Relaxed surfaces of Cs3VSe4 (Pnma)

Miller indices refer to the conventional cell with roughly a = 10.2 Å, b = 11.8 Å, c = 10.1 Å. A slab's termination, or an adsorbate's site, needn't be the most stable one. Unless it was free, the lattice is the bulk crystal's, which may come from another functional.

A (011) slab (24 Cs, 32 Se and 8 V atoms), relaxed in r2SCAN:
64
Lattice="10.1698 0 0 0 15.684 0 0 0 31.1452" pbc="T T F"
Se 6.704 2.745 8.391
Se 8.55 10.587 8.391
Se 9.995 4.142 9.437
Cs 3.675 4.363 9.435
Se 5.26 11.984 9.437
Cs 1.41 12.205 9.435
Cs 0.194 0.543 9.766
Cs 4.891 8.385 9.766
V 7.869 3.624 10.1
V 7.386 11.466 10.1
Cs 9.581 7.652 10.261
Cs 5.673 15.494 10.261
Se 6.806 5.473 10.944
Se 8.449 13.315 10.944
Se 2.942 1.824 11.653
Se 2.143 9.666 11.653
Se 7.975 2.055 11.776
Se 7.279 9.897 11.776
Se 3.356 6.338 12.686
Se 1.729 14.18 12.686
Cs 0.452 4.1 13.069
Cs 4.633 11.942 13.069
V 2.837 0.35 13.394
V 2.248 8.192 13.394
Cs 5.457 3.512 13.765
Cs 9.798 11.354 13.765
Se 0.133 7.641 14.048
Se 4.952 15.483 14.048
Cs 6.602 7.423 14.286
Cs 8.652 15.265 14.286
Se 1.768 1.334 15.14
Se 3.317 9.176 15.14
Se 8.402 3.779 16.005
Se 6.853 11.621 16.005
Cs 1.517 5.533 16.86
Cs 3.568 13.375 16.86
Se 5.218 5.314 17.097
Se 10.037 13.156 17.097
Cs 4.713 1.601 17.38
Cs 0.372 9.443 17.38
V 7.333 4.763 17.751
V 7.922 12.605 17.751
Cs 9.718 1.014 18.077
Cs 5.537 8.856 18.077
Se 8.441 6.617 18.459
Se 6.814 14.459 18.459
Se 2.195 3.059 19.369
Se 2.89 10.901 19.369
Se 7.228 3.29 19.492
Se 8.027 11.132 19.492
Se 1.721 7.483 20.202
Se 3.364 15.325 20.202
Cs 4.496 5.303 20.884
Cs 0.589 13.145 20.884
V 2.301 1.489 21.045
V 2.784 9.331 21.045
Cs 9.976 4.571 21.379
Cs 5.278 12.413 21.379
Cs 6.495 0.751 21.71
Se 0.175 0.972 21.708
Cs 8.759 8.593 21.71
Se 4.91 8.814 21.708
Se 3.465 2.369 22.755
Se 1.619 10.211 22.755

A (011) slab (24 Cs, 32 Se and 8 V atoms), relaxed in r2SCAN:
64
Lattice="10.1698 0 0 0 15.684 0 0 0 31.751" pbc="T T F"
Se 2.239 0.259 8.11
Se 2.846 8.101 8.11
Cs 4.357 2.962 9.154
Cs 0.728 10.804 9.154
Se 1.549 5.068 9.78
Se 3.535 12.91 9.78
V 2.778 6.963 10.033
V 2.307 14.805 10.033
Cs 9.965 2.094 10.142
Cs 5.289 9.936 10.142
Se 4.92 6.383 10.67
Se 0.165 14.225 10.67
Cs 8.596 6.377 11.102
Cs 6.658 14.219 11.102
Se 3.267 0.475 11.64
Se 1.818 8.317 11.64
Se 6.903 2.378 12.149
Se 8.352 10.22 12.149
Cs 3.599 3.978 13.094
Cs 1.486 11.82 13.094
Se 10.091 3.88 13.402
Se 5.164 11.722 13.402
V 7.943 3.348 13.945
V 7.312 11.19 13.945
Cs 0.517 0.174 14.023
Cs 4.568 8.016 14.023
Se 6.893 5.258 14.601
Cs 9.887 7.567 14.618
Se 8.362 13.1 14.601
Cs 5.368 15.409 14.618
Se 7.969 1.89 15.692
Se 7.286 9.732 15.692
Se 2.884 1.946 16.059
Se 2.201 9.787 16.059
Cs 0.283 4.111 17.133
Cs 4.802 11.953 17.133
Se 3.277 6.419 17.15
Se 1.808 14.261 17.15
Cs 5.602 3.661 17.728
Cs 9.652 11.503 17.728
V 2.858 0.487 17.806
V 2.227 8.329 17.806
Se 0.079 7.797 18.349
Se 5.006 15.639 18.349
Cs 6.571 7.699 18.657
Cs 8.684 15.541 18.657
Se 1.818 1.457 19.602
Se 3.267 9.299 19.602
Se 8.352 3.36 20.111
Se 6.903 11.202 20.111
Cs 1.573 5.3 20.649
Cs 3.511 13.142 20.649
Se 5.25 5.294 21.082
Se 10.005 13.136 21.082
Cs 4.88 1.742 21.609
Cs 0.205 9.584 21.609
V 7.392 4.714 21.718
V 7.863 12.556 21.718
Se 8.62 6.609 21.971
Se 6.634 14.451 21.971
Cs 9.442 0.873 22.597
Cs 5.813 8.715 22.597
Se 7.324 3.576 23.641
Se 7.931 11.418 23.641

A (010) slab (12 Cs, 16 Se and 4 V atoms), relaxed in r2SCAN:
32
Lattice="10.1698 0 0 0 10.1461 0 0 0 27.3765" pbc="T T F"
Cs 9.71 7.155 8.293
Cs 4.625 8.064 8.293
Se 8.307 0.342 8.719
Se 3.222 4.731 8.719
Cs 1.397 1.208 10.444
Cs 6.482 3.865 10.444
V 2.201 5.379 10.635
V 7.286 9.84 10.635
Se 5.151 0.52 10.718
Se 0.066 4.553 10.718
Se 7.176 7.539 10.67
Se 2.091 7.68 10.67
Se 8.433 0.441 12.449
Se 3.348 4.632 12.449
Cs 9.696 7.201 13.244
Cs 4.611 8.018 13.244
Cs 5.559 2.128 14.132
Cs 0.474 2.945 14.132
Se 6.822 5.514 14.927
Se 1.737 9.705 14.927
V 2.884 0.306 16.741
Se 8.079 2.466 16.706
Se 2.994 2.607 16.706
V 7.969 4.767 16.741
Se 10.104 5.593 16.658
Se 5.019 9.626 16.658
Cs 3.688 6.282 16.932
Cs 8.773 8.938 16.932
Se 6.948 5.415 18.657
Se 1.863 9.804 18.657
Cs 5.545 2.082 19.084
Cs 0.46 2.991 19.084

A (110) slab (24 Cs, 32 Se and 8 V atoms), relaxed in r2SCAN:
64
Lattice="10.1461 0 0 0 15.6993 0 0 0 31.6771" pbc="T T F"
Se 9.341 0.798 8.311
Se 1.559 9.972 8.833
Cs 1.88 14.325 9.352
Cs 6.167 2.095 9.464
Se 2.344 2.368 9.541
Se 9.227 4.234 9.715
Se 8.083 10.653 9.711
V 0.088 2.195 9.859
Cs 2.158 6.086 9.906
Cs 7.173 7.185 9.976
V 0.038 10.197 10.477
Cs 8.09 14.065 10.628
Cs 4.323 10.97 11.029
Se 10.051 8.232 11.646
Se 9.814 1.297 11.938
Se 0.731 11.886 11.895
Se 4.603 14.582 11.861
Se 5.683 4.46 11.983
Cs 2.978 2.112 13.087
Se 5.498 7.97 13.191
Cs 9.145 5.148 13.345
Se 2.585 5.699 13.583
V 4.852 5.819 13.613
Cs 8.088 10.446 13.879
V 5.275 13.986 13.977
Cs 2.147 9.244 14.114
Se 7.541 14.053 14.056
Cs 7.238 1.924 14.532
Se 4.626 11.881 14.538
Cs 0.948 14.447 14.619
Se 4.428 15.429 15.521
Se 5.616 5.107 15.641
Se 0.543 2.251 16.036
Se 9.501 7.628 16.156
Cs 2.165 5.434 17.145
Cs 6.021 8.61 17.058
Se 9.699 11.177 17.139
Se 2.468 9.004 17.621
Cs 7.22 13.813 17.563
V 0.202 9.072 17.7
Cs 3.015 12.611 17.798
V 9.925 1.539 18.064
Se 7.659 1.66 18.094
Cs 4.072 2.21 18.332
Se 0.425 15.087 18.486
Cs 8.051 5.246 18.59
Se 0.61 2.898 19.695
Se 4.741 6.061 19.739
Se 9.676 8.476 19.816
Se 5.804 11.171 19.782
Se 4.978 14.825 20.031
Cs 9.396 12.087 20.648
Cs 3.017 8.993 21.049
V 5.111 12.861 21.2
Cs 2.1 0.173 21.701
Cs 7.231 1.272 21.771
V 5.161 5.163 21.818
Se 4.154 3.125 21.962
Se 3.01 12.405 21.966
Se 7.417 4.99 22.136
Cs 1.094 5.263 22.213
Cs 6.953 8.732 22.325
Se 6.632 13.085 22.844
Se 4.268 6.56 23.366

A (001) slab (24 Cs, 32 Se and 8 V atoms), relaxed in r2SCAN:
64
Lattice="10.1698 0 0 0 11.9601 0 0 0 36.5369" pbc="T T F"
Se 3.029 8.97 8.147
Cs 5.302 6.251 8.693
Cs 5.302 11.689 8.693
Cs 1.214 2.99 9.907
Se 5.055 2.99 10.099
Se 8.282 1.096 10.209
Se 8.282 4.884 10.209
V 2.987 8.97 10.403
V 7.217 2.99 10.889
Se 1.929 7.086 11.141
Se 1.929 10.854 11.141
Se 5.168 8.97 11.2
Cs 8.932 8.97 11.424
Cs 4.676 0.462 12.858
Cs 4.676 5.519 12.858
Se 7.203 2.99 13.165
Se 2.159 2.99 13.288
Cs 9.726 0.466 13.623
Cs 9.726 5.514 13.623
Cs 3.596 8.97 14.702
Se 10.043 8.97 15.033
Se 6.843 7.086 15.304
Se 6.843 10.854 15.304
V 2.251 2.99 15.56
V 7.939 8.97 15.949
Se 3.34 1.116 16.249
Se 3.34 4.864 16.249
Se 0.122 2.99 16.39
Cs 6.606 2.99 16.712
Cs 0.465 6.474 17.819
Cs 0.465 11.466 17.819
Se 8.083 8.97 18.22
Se 2.998 8.97 18.317
Cs 5.549 6.474 18.718
Cs 5.549 11.466 18.718
Cs 1.521 2.99 19.825
Se 5.207 2.99 20.147
Se 8.425 1.116 20.288
Se 8.425 4.864 20.288
V 2.855 8.97 20.588
V 7.336 2.99 20.977
Se 1.758 7.086 21.233
Se 1.758 10.854 21.233
Se 4.958 8.97 21.504
Cs 8.681 8.97 21.835
Cs 4.641 0.466 22.914
Cs 4.641 5.514 22.914
Se 7.243 2.99 23.249
Se 2.118 2.99 23.372
Cs 9.761 0.462 23.679
Cs 9.761 5.519 23.679
Cs 3.847 8.97 25.113
Se 0.083 8.97 25.337
Se 7.014 7.086 25.396
Se 7.014 10.854 25.396
V 2.132 2.99 25.648
V 8.071 8.97 26.134
Se 3.197 1.096 26.328
Se 3.197 4.884 26.328
Se 10.14 2.99 26.438
Cs 6.298 2.99 26.63
Cs 0.217 6.251 27.844
Cs 0.217 11.689 27.844
Se 8.114 8.97 28.39
